Relaxed structures from a DFT study of the Al vacancy at the top of the slip by 1/6[11-2] on (111) in Al (Fm-3m)

They can include metastable forms and reference structures, such as a clean host or a free molecule. Learned potentials proposed many of the starting structures, and made any amorphous part.

A guest at one site (Al119), relaxed in r2SCAN with the slip held:
119
Lattice="8.4746 -4.8928 0 0 9.7857 0 -0.5367 1.3211 23.1766" pbc="T T T"
Al 5.65 -1.632 1.101
Al 1.413 0.815 1.101
Al 4.237 0.815 1.101
Al 7.063 0.816 1.101
Al -0.001 3.262 1.103
Al 2.825 3.262 1.103
Al 5.65 3.262 1.104
Al 1.412 5.71 1.101
Al 4.237 5.708 1.101
Al 7.062 5.709 1.101
Al 0 8.154 1.102
Al 2.824 8.155 1.103
Al 4.238 -0.816 3.411
Al 7.06 -0.814 3.412
Al 0 1.63 3.411
Al 2.825 1.632 3.406
Al 5.651 1.63 3.414
Al 1.413 4.078 3.411
Al 4.238 4.079 3.414
Al 7.065 4.079 3.413
Al 0 6.524 3.413
Al 2.824 6.521 3.412
Al 5.65 6.523 3.413
Al 1.411 8.97 3.411
Al 7.064 -2.447 5.722
Al 2.825 0 5.725
Al 5.643 0.004 5.738
Al 1.413 2.447 5.724
Al 4.238 2.447 5.729
Al 7.061 2.45 5.729
Al -0.004 4.893 5.724
Al 2.825 4.885 5.738
Al 5.653 4.891 5.729
Al 1.413 7.34 5.721
Al 4.235 7.335 5.723
Al 0.006 9.79 5.736
Al 5.656 -1.635 8.028
Al 7.061 0.819 8.037
Al 0.009 3.257 8.034
Al 5.637 3.255 8.05
Al 1.412 5.715 8.027
Al 4.24 5.704 8.036
Al 7.065 5.706 8.037
Al -0.001 8.159 8.038
Al 2.824 8.164 8.035
Al 1.433 0.828 8.061
Al 4.214 0.828 8.067
Al 2.824 3.236 8.067
Al 4.246 -0.816 10.322
Al 7.073 -0.821 10.343
Al 0.053 1.632 10.35
Al 1.418 4.086 10.321
Al 7.049 4.07 10.347
Al -0.007 6.541 10.344
Al 2.825 6.535 10.343
Al 5.661 6.509 10.346
Al 1.44 9.016 10.35
Al 5.597 1.609 10.357
Al 4.192 4.043 10.357
Al 3.684 0.528 12.627
Al 2.3 2.925 12.625
Al 5.117 -1.94 12.717
Al 7.943 -1.943 12.718
Al 0.865 0.499 12.732
Al 6.531 0.504 12.725
Al 5.109 2.95 12.714
Al 7.936 2.951 12.727
Al 0.879 5.402 12.716
Al 3.703 5.405 12.724
Al 6.524 5.397 12.726
Al 2.289 7.851 12.719
Al 7.938 -3.571 15.038
Al 3.699 -1.111 15.009
Al 6.528 -1.129 15.035
Al 2.293 1.323 15.022
Al 5.106 1.317 15.018
Al 7.937 1.318 15.04
Al 0.887 3.759 15.009
Al 3.695 3.764 15.019
Al 6.526 3.768 15.039
Al 2.287 6.218 15.036
Al 5.11 6.216 15.04
Al 0.876 8.659 15.038
Al 6.524 -2.755 17.347
Al 2.29 -0.311 17.339
Al 5.112 -0.309 17.34
Al 7.94 -0.31 17.341
Al 0.876 2.139 17.339
Al 3.701 2.137 17.342
Al 6.525 2.136 17.343
Al 2.288 4.582 17.34
Al 5.112 4.583 17.343
Al 7.936 4.582 17.346
Al 0.876 7.028 17.347
Al 3.701 7.031 17.341
Al 5.112 -1.941 19.655
Al 7.937 -1.941 19.655
Al 0.876 0.506 19.654
Al 3.701 0.507 19.653
Al 6.527 0.505 19.653
Al 2.289 2.952 19.654
Al 5.114 2.952 19.655
Al 7.937 2.952 19.657
Al 0.876 5.398 19.656
Al 3.701 5.399 19.653
Al 6.524 5.398 19.657
Al 2.288 7.845 19.655
Al 7.936 -3.572 21.966
Al 3.7 -1.125 21.966
Al 6.525 -1.125 21.965
Al 2.287 1.321 21.965
Al 5.115 1.321 21.965
Al 7.938 1.321 21.965
Al 0.875 3.767 21.967
Al 3.702 3.767 21.965
Al 6.527 3.768 21.965
Al 2.288 6.215 21.966
Al 5.113 6.213 21.966
Al 0.876 8.661 21.965

A guest at one site (Al119), relaxed in r2SCAN with the slip held:
119
Lattice="8.4746 -4.8928 0 0 9.7857 0 -0.5367 1.3211 23.1766" pbc="T T T"
Al 5.648 -1.63 1.103
Al 1.412 0.816 1.099
Al 4.238 0.814 1.104
Al 7.062 0.816 1.103
Al 0.001 3.263 1.104
Al 2.825 3.263 1.105
Al 5.652 3.263 1.103
Al 1.412 5.707 1.102
Al 4.238 5.708 1.102
Al 7.062 5.707 1.103
Al -0.001 8.155 1.103
Al 2.826 8.154 1.104
Al 4.23 -0.811 3.426
Al 7.058 -0.816 3.41
Al 0 1.631 3.414
Al 2.826 1.632 3.413
Al 5.651 1.634 3.411
Al 1.412 4.069 3.426
Al 4.24 4.077 3.411
Al 7.07 4.082 3.426
Al 0.003 6.521 3.41
Al 2.823 6.52 3.41
Al 5.649 6.527 3.411
Al 1.412 8.97 3.414
Al 7.067 -2.449 5.723
Al 5.648 0.002 5.723
Al 4.233 2.444 5.724
Al 7.064 2.447 5.724
Al -0.002 4.891 5.722
Al 2.825 4.89 5.723
Al 5.65 4.894 5.723
Al 1.412 7.344 5.724
Al 4.235 7.339 5.722
Al 2.804 0.014 5.753
Al 1.414 2.422 5.753
Al 0.023 9.799 5.759
Al 5.647 -1.63 8.025
Al 4.201 0.819 8.025
Al 7.061 0.817 8.025
Al 0.02 3.227 8.023
Al 2.809 3.228 8.024
Al 5.652 3.263 8.027
Al 1.412 5.706 8.025
Al 4.238 5.706 8.026
Al 7.097 5.709 8.025
Al 0.019 8.185 8.026
Al 2.804 8.189 8.023
Al 4.229 -0.813 10.334
Al 7.059 -0.812 10.332
Al 0.018 1.625 10.295
Al 2.805 1.62 10.298
Al 5.648 1.631 10.338
Al 1.411 4.07 10.333
Al 4.238 4.076 10.338
Al 7.07 4.081 10.334
Al 0.001 6.525 10.337
Al 2.827 6.521 10.332
Al 5.651 6.523 10.337
Al 1.416 8.989 10.296
Al 7.942 -1.95 12.701
Al 5.114 -1.942 12.719
Al 0.874 0.504 12.716
Al 3.698 0.511 12.71
Al 6.524 0.503 12.724
Al 2.293 2.948 12.71
Al 5.117 2.954 12.724
Al 7.937 2.951 12.717
Al 0.876 5.4 12.719
Al 3.698 5.4 12.724
Al 6.525 5.397 12.718
Al 2.282 7.853 12.7
Al 7.936 -3.571 15.035
Al 3.7 -1.125 15.034
Al 6.526 -1.125 15.037
Al 2.289 1.321 15.038
Al 5.114 1.322 15.041
Al 7.938 1.32 15.039
Al 0.876 3.767 15.034
Al 3.702 3.768 15.041
Al 6.524 3.767 15.038
Al 2.289 6.214 15.037
Al 5.113 6.215 15.039
Al 0.876 8.657 15.035
Al 6.525 -2.756 17.347
Al 2.288 -0.309 17.344
Al 5.114 -0.31 17.345
Al 7.939 -0.31 17.346
Al 0.876 2.136 17.345
Al 3.701 2.137 17.347
Al 6.525 2.136 17.347
Al 2.288 4.583 17.344
Al 5.112 4.583 17.348
Al 7.938 4.584 17.346
Al 0.876 7.029 17.347
Al 3.7 7.029 17.346
Al 5.112 -1.94 19.658
Al 7.938 -1.941 19.66
Al 0.875 0.505 19.659
Al 3.702 0.506 19.659
Al 6.526 0.505 19.658
Al 2.289 2.952 19.659
Al 5.114 2.953 19.658
Al 7.938 2.952 19.66
Al 0.876 5.399 19.658
Al 3.7 5.398 19.659
Al 6.524 5.397 19.66
Al 2.288 7.845 19.659
Al 7.938 -3.573 21.968
Al 3.701 -1.126 21.967
Al 6.525 -1.125 21.97
Al 2.287 1.32 21.969
Al 5.114 1.321 21.968
Al 7.938 1.322 21.968
Al 0.876 3.768 21.97
Al 3.701 3.768 21.97
Al 6.526 3.768 21.968
Al 2.288 6.214 21.968
Al 5.113 6.214 21.967
Al 0.875 8.661 21.97

A guest at one site (Al119), relaxed in r2SCAN with the slip held:
119
Lattice="8.4746 -4.8928 0 0 9.7857 0 -0.5367 1.3211 23.1766" pbc="T T T"
Al 5.649 -1.627 1.102
Al 1.412 0.815 1.106
Al 4.23 0.82 1.117
Al 7.059 0.815 1.102
Al 0 3.262 1.105
Al 2.825 3.262 1.107
Al 5.651 3.266 1.102
Al 1.413 5.7 1.118
Al 4.241 5.708 1.102
Al 7.07 5.713 1.117
Al 0.002 8.151 1.101
Al 2.822 8.151 1.101
Al 4.235 -0.816 3.411
Al 7.066 -0.817 3.412
Al 0.022 1.644 3.447
Al 2.803 1.644 3.446
Al 5.648 1.634 3.41
Al 1.413 4.052 3.446
Al 4.234 4.076 3.411
Al 7.065 4.077 3.412
Al -0.002 6.521 3.41
Al 2.826 6.52 3.41
Al 5.65 6.526 3.411
Al 1.413 8.974 3.413
Al 7.097 -2.447 5.717
Al 2.806 0.031 5.717
Al 5.65 0 5.716
Al 4.203 2.447 5.714
Al 7.062 2.446 5.717
Al 0.019 4.861 5.716
Al 2.807 4.862 5.714
Al 5.65 4.893 5.716
Al 1.412 7.34 5.716
Al 4.236 7.339 5.717
Al 0.018 9.817 5.718
Al 5.651 -1.634 8.019
Al 1.412 0.841 7.983
Al 4.231 0.818 8.019
Al 7.064 0.816 8.019
Al 0.022 3.248 7.982
Al 2.804 3.249 7.98
Al 5.649 3.26 8.019
Al 1.412 5.703 8.018
Al 4.236 5.709 8.018
Al 7.068 5.711 8.019
Al -0.001 8.159 8.02
Al 2.826 8.157 8.019
Al 4.239 -0.817 10.337
Al 7.071 -0.82 10.32
Al 0.002 1.632 10.332
Al 2.824 1.63 10.333
Al 5.65 1.628 10.336
Al 1.412 4.077 10.333
Al 4.229 4.072 10.32
Al 7.061 4.078 10.338
Al 0 6.527 10.337
Al 2.823 6.526 10.337
Al 5.649 6.522 10.338
Al 1.413 8.98 10.319
Al 5.113 -1.94 12.725
Al 7.935 -1.94 12.72
Al 0.875 0.503 12.72
Al 3.702 0.507 12.723
Al 6.526 0.506 12.72
Al 2.288 2.951 12.724
Al 5.114 2.955 12.722
Al 7.938 2.952 12.725
Al 0.877 5.399 12.723
Al 3.703 5.398 12.722
Al 6.522 5.397 12.724
Al 2.289 7.845 12.721
Al 7.938 -3.572 15.038
Al 3.7 -1.126 15.039
Al 6.524 -1.125 15.04
Al 2.288 1.322 15.038
Al 5.114 1.321 15.038
Al 7.938 1.321 15.04
Al 0.876 3.767 15.039
Al 3.701 3.768 15.039
Al 6.525 3.767 15.04
Al 2.289 6.214 15.038
Al 5.111 6.214 15.041
Al 0.876 8.66 15.04
Al 6.524 -2.757 17.35
Al 2.288 -0.31 17.349
Al 5.113 -0.309 17.349
Al 0.875 2.136 17.349
Al 3.702 2.137 17.349
Al 6.526 2.136 17.349
Al 2.289 4.583 17.349
Al 5.114 4.583 17.349
Al 7.937 4.583 17.35
Al 0.876 7.03 17.349
Al 3.7 7.029 17.349
Al 7.938 -0.31 17.35
Al 5.113 -1.941 19.66
Al 7.938 -1.942 19.662
Al 0.875 0.506 19.663
Al 3.701 0.504 19.66
Al 6.524 0.506 19.662
Al 2.287 2.951 19.662
Al 5.114 2.952 19.661
Al 7.938 2.953 19.66
Al 0.875 5.399 19.662
Al 3.701 5.399 19.663
Al 6.526 5.398 19.66
Al 2.288 7.845 19.66
Al 7.936 -3.572 21.97
Al 3.701 -1.126 21.968
Al 6.526 -1.126 21.969
Al 2.289 1.321 21.971
Al 5.111 1.323 21.969
Al 7.938 1.322 21.971
Al 0.875 3.768 21.966
Al 3.7 3.766 21.971
Al 6.526 3.768 21.969
Al 2.288 6.215 21.971
Al 5.115 6.215 21.968
Al 0.876 8.658 21.968

A guest at one site (Al119), relaxed in r2SCAN with the slip held:
119
Lattice="8.4746 -4.8928 0 0 9.7857 0 -0.5367 1.3211 23.1766" pbc="T T T"
Al 5.648 -1.631 1.103
Al 1.435 0.829 1.141
Al 4.215 0.828 1.14
Al 7.061 0.818 1.103
Al 2.825 3.237 1.14
Al 0.004 3.26 1.104
Al 5.646 3.26 1.104
Al 1.411 5.706 1.102
Al 4.238 5.706 1.102
Al 7.062 5.711 1.103
Al 0.002 8.154 1.104
Al 2.825 8.158 1.105
Al 4.219 -0.785 3.406
Al 7.062 -0.816 3.405
Al 0.037 1.631 3.406
Al 5.614 1.631 3.405
Al 1.431 4.046 3.405
Al 4.219 4.045 3.405
Al 7.063 4.078 3.406
Al 0 6.524 3.405
Al 2.824 6.524 3.405
Al 5.649 6.523 3.405
Al 1.431 9.003 3.407
Al 7.063 -2.449 5.71
Al 2.824 0.025 5.675
Al 5.646 0.002 5.71
Al 1.434 2.433 5.674
Al 4.216 2.434 5.674
Al 7.062 2.445 5.71
Al 0.002 4.893 5.709
Al 2.825 4.889 5.709
Al 5.648 4.893 5.709
Al 1.411 7.342 5.711
Al 4.239 7.342 5.71
Al 0.004 9.787 5.71
Al 5.653 -1.631 8.02
Al 1.413 0.815 8.015
Al 4.237 0.815 8.016
Al 7.063 0.812 8.019
Al 0.008 3.258 8.004
Al 2.825 3.262 8.015
Al 5.642 3.257 8.004
Al 1.414 5.712 8.02
Al 4.235 5.712 8.02
Al 7.061 5.705 8.019
Al -0.004 8.155 8.019
Al 2.825 8.164 8.004
Al 4.236 -0.816 10.336
Al 7.063 -0.816 10.336
Al 0 1.632 10.335
Al 2.826 1.631 10.342
Al 5.65 1.632 10.336
Al 1.412 4.077 10.336
Al 4.239 4.078 10.335
Al 7.062 4.077 10.337
Al -0.001 6.525 10.338
Al 2.825 6.524 10.337
Al 5.65 6.523 10.337
Al 1.413 8.969 10.335
Al 5.113 -1.942 12.723
Al 7.937 -1.941 12.723
Al 0.876 0.506 12.722
Al 3.702 0.506 12.723
Al 6.527 0.506 12.722
Al 2.288 2.953 12.724
Al 5.113 2.952 12.723
Al 7.937 2.952 12.724
Al 0.876 5.399 12.723
Al 3.701 5.399 12.722
Al 6.524 5.398 12.724
Al 2.287 7.844 12.724
Al 7.936 -3.573 15.043
Al 3.701 -1.126 15.042
Al 6.525 -1.125 15.042
Al 2.288 1.321 15.042
Al 5.114 1.322 15.042
Al 7.939 1.321 15.042
Al 0.875 3.768 15.044
Al 3.701 3.767 15.042
Al 6.526 3.768 15.042
Al 2.289 6.215 15.041
Al 5.113 6.213 15.042
Al 0.875 8.66 15.043
Al 6.526 -2.756 17.351
Al 2.288 -0.31 17.354
Al 5.113 -0.311 17.351
Al 7.937 -0.31 17.354
Al 0.876 2.136 17.352
Al 3.699 2.136 17.353
Al 6.526 2.137 17.352
Al 2.288 4.583 17.353
Al 5.114 4.584 17.354
Al 7.938 4.583 17.351
Al 0.875 7.03 17.351
Al 3.701 7.03 17.351
Al 5.114 -1.942 19.661
Al 7.938 -1.942 19.663
Al 0.874 0.505 19.663
Al 3.702 0.505 19.665
Al 6.524 0.507 19.663
Al 2.287 2.952 19.659
Al 5.113 2.951 19.665
Al 7.938 2.952 19.662
Al 0.876 5.4 19.665
Al 3.7 5.4 19.665
Al 6.528 5.4 19.662
Al 2.288 7.843 19.662
Al 7.945 -3.567 21.985
Al 3.698 -1.129 21.969
Al 6.525 -1.122 21.97
Al 2.288 1.321 21.974
Al 5.106 1.326 21.985
Al 7.935 1.32 21.97
Al 0.876 3.768 21.974
Al 3.701 3.768 21.974
Al 6.526 3.771 21.97
Al 2.288 6.205 21.985
Al 5.116 6.213 21.97
Al 0.878 8.657 21.969

A guest at one site (Al119), relaxed in r2SCAN with the slip held:
119
Lattice="8.4746 -4.8928 0 0 9.7857 0 -0.5367 1.3211 23.1766" pbc="T T T"
Al 5.65 -1.631 1.099
Al 4.202 0.816 1.098
Al 7.062 0.816 1.099
Al 0.018 3.231 1.098
Al 2.807 3.23 1.097
Al 5.65 3.262 1.098
Al 1.412 5.708 1.099
Al 4.237 5.707 1.099
Al 7.098 5.708 1.099
Al 0.018 8.186 1.1
Al 2.807 8.186 1.099
Al 4.233 -0.814 3.4
Al 7.064 -0.815 3.4
Al 0.022 1.617 3.365
Al 2.803 1.618 3.366
Al 5.65 1.629 3.401
Al 1.412 4.073 3.399
Al 4.236 4.078 3.4
Al 7.067 4.08 3.4
Al -0.001 6.526 3.402
Al 2.826 6.526 3.401
Al 5.65 6.522 3.401
Al 1.412 8.995 3.366
Al 7.07 -2.45 5.696
Al 2.825 -0.001 5.708
Al 5.65 -0.003 5.711
Al 1.412 2.447 5.708
Al 4.23 2.442 5.697
Al 7.059 2.447 5.711
Al 0.002 4.896 5.712
Al 2.823 4.896 5.712
Al 5.649 4.89 5.711
Al 1.413 7.348 5.696
Al 4.241 7.34 5.712
Al 0 9.785 5.708
Al 5.651 -1.632 8.019
Al 1.413 0.815 8.023
Al 4.237 0.817 8.019
Al 7.061 0.816 8.02
Al -0.001 3.262 8.018
Al 2.826 3.262 8.019
Al 5.648 3.261 8.02
Al 1.413 5.71 8.02
Al 4.237 5.708 8.02
Al 7.063 5.71 8.018
Al 0.001 8.153 8.017
Al 2.824 8.153 8.018
Al 4.238 -0.815 10.334
Al 7.062 -0.815 10.338
Al 0.001 1.632 10.337
Al 2.825 1.632 10.337
Al 5.65 1.631 10.338
Al 1.413 4.077 10.335
Al 4.237 4.078 10.338
Al 7.062 4.077 10.335
Al 0 6.523 10.338
Al 2.825 6.523 10.338
Al 5.649 6.524 10.337
Al 1.412 8.97 10.336
Al 5.113 -1.94 12.725
Al 7.938 -1.941 12.727
Al 0.875 0.505 12.726
Al 3.702 0.506 12.725
Al 6.527 0.506 12.725
Al 2.288 2.952 12.725
Al 5.113 2.952 12.725
Al 7.937 2.952 12.726
Al 0.876 5.399 12.725
Al 3.701 5.399 12.725
Al 6.524 5.398 12.726
Al 2.288 7.845 12.725
Al 7.939 -3.573 15.045
Al 3.7 -1.126 15.043
Al 6.525 -1.125 15.047
Al 2.287 1.32 15.045
Al 5.113 1.321 15.044
Al 7.938 1.322 15.043
Al 0.876 3.768 15.046
Al 3.701 3.768 15.047
Al 6.526 3.767 15.044
Al 2.289 6.214 15.043
Al 5.113 6.214 15.043
Al 0.875 8.661 15.047
Al 0.875 2.137 17.349
Al 6.526 -2.757 17.354
Al 2.289 -0.31 17.355
Al 5.111 -0.308 17.354
Al 7.939 -0.309 17.355
Al 3.7 2.135 17.355
Al 6.526 2.137 17.353
Al 2.288 4.584 17.355
Al 5.115 4.584 17.353
Al 7.937 4.583 17.354
Al 0.876 7.027 17.353
Al 3.701 7.029 17.352
Al 5.112 -1.937 19.663
Al 7.938 -1.94 19.667
Al 0.876 0.506 19.667
Al 3.693 0.51 19.678
Al 6.522 0.505 19.663
Al 7.94 2.949 19.663
Al 2.288 2.952 19.667
Al 5.114 2.956 19.663
Al 0.876 5.39 19.678
Al 3.704 5.398 19.664
Al 6.533 5.403 19.678
Al 2.286 7.841 19.663
Al 7.96 -3.559 22.008
Al 3.699 -1.126 21.971
Al 6.529 -1.127 21.972
Al 2.267 1.334 22.007
Al 5.113 1.323 21.971
Al 7.937 1.319 21.971
Al 0.876 3.743 22.007
Al 3.697 3.766 21.972
Al 6.527 3.767 21.972
Al 2.289 6.211 21.97
Al 5.114 6.216 21.971
Al 0.876 8.664 21.973
